Relaxed structures from a DFT study of Mo((CH3)3CN)2 adsorbed on Si-terminated hexagonal MoSi2(10-11)

They can include metastable forms and reference structures, such as a clean host or a free molecule. Learned potentials proposed many of the starting structures, and made any amorphous part.

A slab (C8H18Mo31N2Si70), relaxed in rev-vdW-DF2 with the first 45 atoms held:
129
Lattice="13.8718 0 0 -5.2924 12.8226 0 0 0 25" pbc="T T F"
Si 7.802 1.327 6.018
Si 2.546 1.763 6
Si 3.97 3.891 6.018
Si -1.287 4.328 6
Si 0.137 6.456 6.018
Si 8.752 6.892 6
Si -3.696 9.02 6.018
Si 4.919 9.457 6
Si 6.343 11.585 6.018
Si 1.086 12.021 6
Si 11.927 1.24 6.596
Si 8.094 3.804 6.596
Si 4.261 6.369 6.596
Si 0.429 8.933 6.596
Si -3.404 11.498 6.596
Si 5.538 2.025 7.139
Mo 0.258 2.458 7.148
Si 1.705 4.59 7.139
Mo 10.297 5.023 7.148
Si -2.128 7.154 7.139
Mo 6.464 7.587 7.148
Si 7.911 9.719 7.139
Mo 2.631 10.152 7.148
Si 4.079 12.283 7.139
Mo -1.202 12.716 7.148
Mo 9.633 1.958 7.717
Mo 5.8 4.523 7.717
Mo 1.968 7.087 7.717
Mo -1.865 9.652 7.717
Mo 8.174 12.216 7.717
Mo 7.054 0.176 8.287
Si 1.803 0.589 8.296
Mo 3.221 2.74 8.287
Si 11.842 3.153 8.296
Mo -0.612 5.305 8.287
Si 8.009 5.718 8.296
Mo 9.427 7.869 8.287
Si 4.176 8.282 8.296
Mo 5.594 10.434 8.287
Si 0.343 10.847 8.296
Si 11.172 0.112 8.839
Si 7.34 2.676 8.839
Si 3.507 5.241 8.839
Si -0.326 7.805 8.839
Si -4.159 10.37 8.839
Si 4.673 0.872 9.43
Si 13.314 1.32 9.379
Si 0.848 3.427 9.422
Si 9.472 3.887 9.386
Si 10.908 6.003 9.421
Si 5.643 6.456 9.386
Si 7.07 8.583 9.418
Si 1.809 9.019 9.376
Si 3.214 11.146 9.423
Si -2.026 11.581 9.373
Si 8.811 0.782 10.06
Si 4.967 3.33 10.081
Si 1.144 5.901 10.053
Si -2.699 8.475 10.08
Si 7.344 11.052 10.073
Mo 11.023 1.959 10.479
Mo 7.188 4.519 10.548
Si 8.641 6.713 10.521
Si 4.802 9.278 10.518
Mo -0.493 9.649 10.479
Mo -4.318 12.223 10.483
Si 2.441 1.556 10.611
Si -1.428 4.119 10.575
Mo 3.363 7.083 10.565
Si 0.927 11.804 10.576
Mo 6.548 1.45 11.133
Mo 2.714 4.047 11.112
Mo -1.13 6.607 11.163
Mo 8.912 9.193 11.176
Mo 5.074 11.756 11.18
Mo 0.079 2.208 11.617
Mo 10.118 4.789 11.627
Mo 6.312 7.394 11.603
Mo 2.448 9.929 11.611
Mo -1.404 12.459 11.606
Si 12.572 0.133 11.834
Si 8.787 2.646 11.807
Si 1.049 7.863 11.817
Si -2.762 10.383 11.827
Si 4.946 5.291 11.863
Si 0.345 4.651 12.218
Si 10.441 7.277 12.243
Si 6.599 9.865 12.225
Si 2.731 12.392 12.207
Si 4.152 2.06 12.415
Si 6.349 3.353 12.698
Si 7.995 5.787 12.709
Si 2.416 5.957 12.732
Si 4.18 8.372 12.733
Si 1.675 0.378 12.829
Si 10.278 0.993 12.848
Si 11.719 2.946 12.821
Si -1.242 8.683 12.846
Si 0.205 10.657 12.828
Si 8.802 11.261 12.849
Mo 4.207 4.093 13.888
N 2.861 5.507 14.34
N 6.041 3.641 14.392
H 7.909 1.681 14.769
H 1.154 7.601 14.93
H 0.251 6.063 15.011
H 8.658 4.059 15.094
H 6.309 1.143 15.348
C 1.014 6.678 15.514
C 7.16 1.807 15.565
C 6.705 3.27 15.659
C 2.335 5.916 15.663
H 3.525 7.736 15.744
C 7.913 4.184 15.895
H 7.605 5.24 15.925
H 1.333 4.011 15.995
C 3.366 6.828 16.346
H 7.618 1.499 16.517
C 2.094 4.639 16.483
H 4.337 6.321 16.45
H 0.631 6.959 16.506
H 4.827 2.761 16.635
H 3.018 4.049 16.584
C 5.695 3.422 16.8
H 8.393 3.93 16.852
H 5.353 4.463 16.888
H 3.015 7.128 17.345
H 1.749 4.886 17.499
H 6.151 3.137 17.759

A slab (C8H18Mo31N2Si70), relaxed in rev-vdW-DF2 with the first 45 atoms held:
129
Lattice="13.8718 0 0 -5.2924 12.8226 0 0 0 25" pbc="T T F"
Si 7.802 1.327 6.018
Si 2.546 1.763 6
Si 3.97 3.891 6.018
Si -1.287 4.328 6
Si 0.137 6.456 6.018
Si 8.752 6.892 6
Si -3.696 9.02 6.018
Si 4.919 9.457 6
Si 6.343 11.585 6.018
Si 1.086 12.021 6
Si 11.927 1.24 6.596
Si 8.094 3.804 6.596
Si 4.261 6.369 6.596
Si 0.429 8.933 6.596
Si -3.404 11.498 6.596
Si 5.538 2.025 7.139
Mo 0.258 2.458 7.148
Si 1.705 4.59 7.139
Mo 10.297 5.023 7.148
Si -2.128 7.154 7.139
Mo 6.464 7.587 7.148
Si 7.911 9.719 7.139
Mo 2.631 10.152 7.148
Si 4.079 12.283 7.139
Mo -1.202 12.716 7.148
Mo 9.633 1.958 7.717
Mo 5.8 4.523 7.717
Mo 1.968 7.087 7.717
Mo -1.865 9.652 7.717
Mo 8.174 12.216 7.717
Mo 7.054 0.176 8.287
Si 1.803 0.589 8.296
Mo 3.221 2.74 8.287
Si 11.842 3.153 8.296
Mo -0.612 5.305 8.287
Si 8.009 5.718 8.296
Mo 9.427 7.869 8.287
Si 4.176 8.282 8.296
Mo 5.594 10.434 8.287
Si 0.343 10.847 8.296
Si 11.172 0.112 8.839
Si 7.34 2.676 8.839
Si 3.507 5.241 8.839
Si -0.326 7.805 8.839
Si -4.159 10.37 8.839
Si 4.709 0.894 9.409
Si 13.311 1.317 9.389
Si 0.849 3.445 9.42
Si 9.475 3.881 9.379
Si 10.884 5.985 9.418
Si 5.639 6.451 9.37
Si 7.035 8.561 9.407
Si 1.809 9.026 9.382
Si 3.233 11.143 9.423
Si -2.006 11.59 9.413
Si -2.692 8.421 10.029
Si 8.811 0.791 10.077
Si 4.982 3.374 10.051
Si 1.129 5.913 10.063
Si 7.368 11.042 10.054
Si 2.458 1.572 10.534
Mo 11.018 1.96 10.482
Mo 7.184 4.525 10.48
Mo 3.336 7.092 10.486
Mo -0.517 9.687 10.513
Si -1.428 4.12 10.586
Si 8.61 6.652 10.572
Si 4.771 9.243 10.571
Si 0.954 11.821 10.6
Mo -4.225 12.189 10.66
Mo 2.71 4.073 11.146
Mo -1.138 6.609 11.149
Mo 8.861 9.11 11.078
Mo 6.562 1.5 11.151
Mo 5.096 11.743 11.173
Mo 0.094 2.248 11.61
Mo 10.115 4.781 11.611
Mo 6.268 7.337 11.597
Mo 2.441 9.91 11.627
Si -2.797 10.255 11.739
Mo -1.317 12.577 11.678
Si 4.895 5.267 11.842
Si 12.623 0.116 11.892
Si 8.751 2.701 11.854
Si 1.086 7.768 11.85
Si 4.272 2.234 12.189
Si 0.383 4.724 12.218
Si 10.407 7.272 12.215
Si 6.558 9.772 12.206
Si 2.784 12.394 12.204
Si 10.286 0.976 12.839
Si 11.713 2.958 12.823
Si 6.434 3.572 12.836
Si 7.878 5.528 12.824
Si 4.049 8.065 12.832
Si 8.674 11.004 12.795
Si 1.805 0.896 12.866
Si 2.587 6.106 12.863
Si -1.285 8.54 12.888
Si 0.295 10.321 12.866
N -0.613 11.68 13.642
Mo -2.759 11.634 13.759
N -4.523 10.987 14.403
H 6.183 1.134 14.466
H 7.74 8.797 14.741
H 4.453 1.369 14.839
H 6.65 11.11 14.881
H 2.01 11.725 14.87
C -0.138 12.13 15.027
C 5.362 0.815 15.122
H 1.054 10.326 15.425
H 9.324 8.519 15.501
C 1.145 11.424 15.478
C 8.376 9.072 15.595
C 8.64 10.586 15.639
C 7.314 11.362 15.723
H 7.496 12.447 15.701
H -2.215 12.285 15.756
H -1.453 10.614 15.9
C -1.277 11.702 15.961
H 5.62 1.089 16.157
H 7.869 8.749 16.517
H 1.355 11.693 16.525
H 6.788 11.112 16.657
H -3.455 10.336 16.885
C -4.39 10.914 16.876
H -4.156 11.989 16.92
H -1.077 11.948 17.015
H 8.921 10.652 17.784

A slab (C8H18Mo31N2Si70), relaxed in rev-vdW-DF2 with the first 45 atoms held:
129
Lattice="13.8718 0 0 -5.2924 12.8226 0 0 0 25" pbc="T T F"
Si 7.802 1.327 6.018
Si 2.546 1.763 6
Si 3.97 3.891 6.018
Si -1.287 4.328 6
Si 0.137 6.456 6.018
Si 8.752 6.892 6
Si -3.696 9.02 6.018
Si 4.919 9.457 6
Si 6.343 11.585 6.018
Si 1.086 12.021 6
Si 11.927 1.24 6.596
Si 8.094 3.804 6.596
Si 4.261 6.369 6.596
Si 0.429 8.933 6.596
Si -3.404 11.498 6.596
Si 5.538 2.025 7.139
Mo 0.258 2.458 7.148
Si 1.705 4.59 7.139
Mo 10.297 5.023 7.148
Si -2.128 7.154 7.139
Mo 6.464 7.587 7.148
Si 7.911 9.719 7.139
Mo 2.631 10.152 7.148
Si 4.079 12.283 7.139
Mo -1.202 12.716 7.148
Mo 9.633 1.958 7.717
Mo 5.8 4.523 7.717
Mo 1.968 7.087 7.717
Mo -1.865 9.652 7.717
Mo 8.174 12.216 7.717
Mo 7.054 0.176 8.287
Si 1.803 0.589 8.296
Mo 3.221 2.74 8.287
Si 11.842 3.153 8.296
Mo -0.612 5.305 8.287
Si 8.009 5.718 8.296
Mo 9.427 7.869 8.287
Si 4.176 8.282 8.296
Mo 5.594 10.434 8.287
Si 0.343 10.847 8.296
Si 11.172 0.112 8.839
Si 7.34 2.676 8.839
Si 3.507 5.241 8.839
Si -0.326 7.805 8.839
Si -4.159 10.37 8.839
Si 4.657 0.87 9.401
Si 13.306 1.331 9.394
Si 0.875 3.446 9.419
Si 9.512 3.93 9.394
Si 10.916 6.033 9.422
Si 5.637 6.462 9.377
Si 7.054 8.583 9.425
Si 1.807 9.009 9.374
Si 3.228 11.099 9.42
Si -2.023 11.577 9.375
Si 8.827 0.702 10.018
Si 4.984 3.339 10.06
Si 1.153 5.928 10.058
Si -2.691 8.504 10.068
Si 7.342 11.051 10.062
Si 8.665 6.716 10.528
Mo 3.352 7.093 10.48
Mo -0.483 9.654 10.483
Si 0.938 11.771 10.543
Mo -4.314 12.22 10.488
Si 2.429 1.553 10.591
Mo 10.989 2.02 10.56
Si -1.407 4.133 10.585
Mo 7.206 4.53 10.558
Si 4.776 9.262 10.595
Mo 6.476 1.404 11.057
Mo -1.109 6.622 11.132
Mo 2.745 4.056 11.191
Mo 8.92 9.203 11.164
Mo 5.081 11.774 11.195
Si 8.646 2.668 11.432
Mo 0.099 2.206 11.639
Mo 6.282 7.374 11.628
Mo 2.449 9.9 11.611
Mo -1.38 12.477 11.602
Si 12.639 0.049 11.846
Mo 10.157 4.881 11.767
Si 4.948 5.263 11.845
Si -2.772 10.418 11.849
Si 1.071 7.829 11.854
Si 4.266 2.115 12.241
Si 0.44 4.707 12.166
Si 10.476 7.358 12.229
Si 6.611 9.84 12.223
Si 2.657 12.346 12.209
Si 8.001 5.862 12.731
Si 1.714 0.354 12.83
Si 6.576 3.263 12.808
Si 2.612 6.131 12.835
Si 4.036 8.092 12.831
Si -1.24 8.711 12.846
Si 0.215 10.659 12.819
Si 10.191 0.735 12.939
Si 11.967 2.689 12.936
Si 8.805 11.244 12.885
Mo 9.367 2.879 13.626
N 11.103 4.087 13.641
N 7.517 3.092 14.327
H -1.133 6.262 14.306
H -0.247 4.778 14.759
H 10.287 6.477 14.901
H 4.987 2.118 14.959
C 11.457 4.637 15.011
C -1.104 5.423 15.013
H 5.434 4.597 15.248
H 6.262 0.929 15.327
H 9.349 5.07 15.443
C 10.336 5.556 15.502
C 5.815 1.882 15.647
H 12.457 2.799 15.649
C 6.866 3.003 15.663
H 10.716 2.811 16.01
C 11.619 3.442 15.967
C 6.201 4.345 15.998
H 6.942 5.159 16.012
H -0.928 5.829 16.022
H 8.452 1.727 16.439
H 10.518 5.839 16.549
H 5.384 1.755 16.652
C 7.934 2.663 16.708
H 8.674 3.47 16.8
H 11.83 3.799 16.986
H 5.714 4.298 16.984
H 7.469 2.521 17.694

A slab (C8H18Mo31N2Si70), relaxed in rev-vdW-DF2 with the first 45 atoms held:
129
Lattice="13.8718 0 0 -5.2924 12.8226 0 0 0 25" pbc="T T F"
Si 7.802 1.327 6.018
Si 2.546 1.763 6
Si 3.97 3.891 6.018
Si -1.287 4.328 6
Si 0.137 6.456 6.018
Si 8.752 6.892 6
Si -3.696 9.02 6.018
Si 4.919 9.457 6
Si 6.343 11.585 6.018
Si 1.086 12.021 6
Si 11.927 1.24 6.596
Si 8.094 3.804 6.596
Si 4.261 6.369 6.596
Si 0.429 8.933 6.596
Si -3.404 11.498 6.596
Si 5.538 2.025 7.139
Mo 0.258 2.458 7.148
Si 1.705 4.59 7.139
Mo 10.297 5.023 7.148
Si -2.128 7.154 7.139
Mo 6.464 7.587 7.148
Si 7.911 9.719 7.139
Mo 2.631 10.152 7.148
Si 4.079 12.283 7.139
Mo -1.202 12.716 7.148
Mo 9.633 1.958 7.717
Mo 5.8 4.523 7.717
Mo 1.968 7.087 7.717
Mo -1.865 9.652 7.717
Mo 8.174 12.216 7.717
Mo 7.054 0.176 8.287
Si 1.803 0.589 8.296
Mo 3.221 2.74 8.287
Si 11.842 3.153 8.296
Mo -0.612 5.305 8.287
Si 8.009 5.718 8.296
Mo 9.427 7.869 8.287
Si 4.176 8.282 8.296
Mo 5.594 10.434 8.287
Si 0.343 10.847 8.296
Si 11.172 0.112 8.839
Si 7.34 2.676 8.839
Si 3.507 5.241 8.839
Si -0.326 7.805 8.839
Si -4.159 10.37 8.839
Si 4.662 0.868 9.408
Si 13.307 1.333 9.382
Si 0.859 3.45 9.424
Si 9.492 3.896 9.413
Si 10.916 6.023 9.409
Si 5.645 6.446 9.389
Si 7.055 8.574 9.42
Si 1.809 9.01 9.379
Si 3.218 11.115 9.418
Si -2.027 11.58 9.37
Si 8.806 0.728 10.03
Si 4.995 3.349 10.054
Si 1.145 5.92 10.078
Si -2.684 8.503 10.051
Si 7.336 11.043 10.062
Mo 10.981 1.994 10.513
Si 8.665 6.702 10.532
Mo 3.352 7.089 10.482
Mo -0.482 9.655 10.48
Mo -4.33 12.221 10.486
Si 2.398 1.549 10.571
Si -1.418 4.128 10.601
Si 4.778 9.249 10.586
Si 0.945 11.782 10.572
Mo 7.273 4.496 10.66
Mo 6.488 1.417 11.079
Mo 8.917 9.203 11.146
Mo 5.068 11.738 11.148
Mo 2.724 4.05 11.172
Mo -1.104 6.629 11.151
Mo 0.068 2.216 11.627
Mo 6.3 7.378 11.61
Mo 2.45 9.91 11.611
Mo -1.397 12.466 11.597
Si 8.701 2.562 11.743
Mo 10.181 4.883 11.677
Si -2.771 10.396 11.842
Si 12.585 0.074 11.851
Si 4.957 5.246 11.891
Si 1.085 7.831 11.854
Si 4.185 2.079 12.206
Si 0.412 4.699 12.206
Si 10.478 7.364 12.19
Si 6.589 9.854 12.217
Si 2.742 12.402 12.215
Si 1.675 0.371 12.832
Si 6.302 3.313 12.795
Si 2.619 6.106 12.839
Si 4.047 8.087 12.823
Si -1.233 8.701 12.836
Si 0.212 10.657 12.824
Si 10.215 0.842 12.888
Si 11.792 2.627 12.864
Si 8.014 6.03 12.863
Si 8.793 11.234 12.863
N 10.883 3.981 13.645
Mo 8.739 3.947 13.761
N 6.972 3.309 14.405
H -1.371 6.184 14.439
H 5.38 1.113 14.763
H 10.787 6.526 14.798
H 4.267 3.414 14.865
H -0.392 3.886 14.908
C 11.361 4.432 15.028
C -2.212 5.925 15.098
H 6.961 0.86 15.539
H 12.426 2.563 15.475
C -1.282 3.653 15.51
C 6.008 1.405 15.618
C 6.257 2.922 15.643
C 4.924 3.686 15.706
H 9.291 4.736 15.73
H 5.096 4.773 15.668
H 9.94 3.018 15.899
C 10.186 4.095 15.953
H -1.944 6.204 16.129
H 5.497 1.09 16.541
H 4.395 3.445 16.641
H -1.067 3.927 16.555
H 8.022 2.701 16.911
C 7.087 3.278 16.879
H 7.319 4.354 16.902
H 10.391 4.327 17.009
H 6.518 3.035 17.788
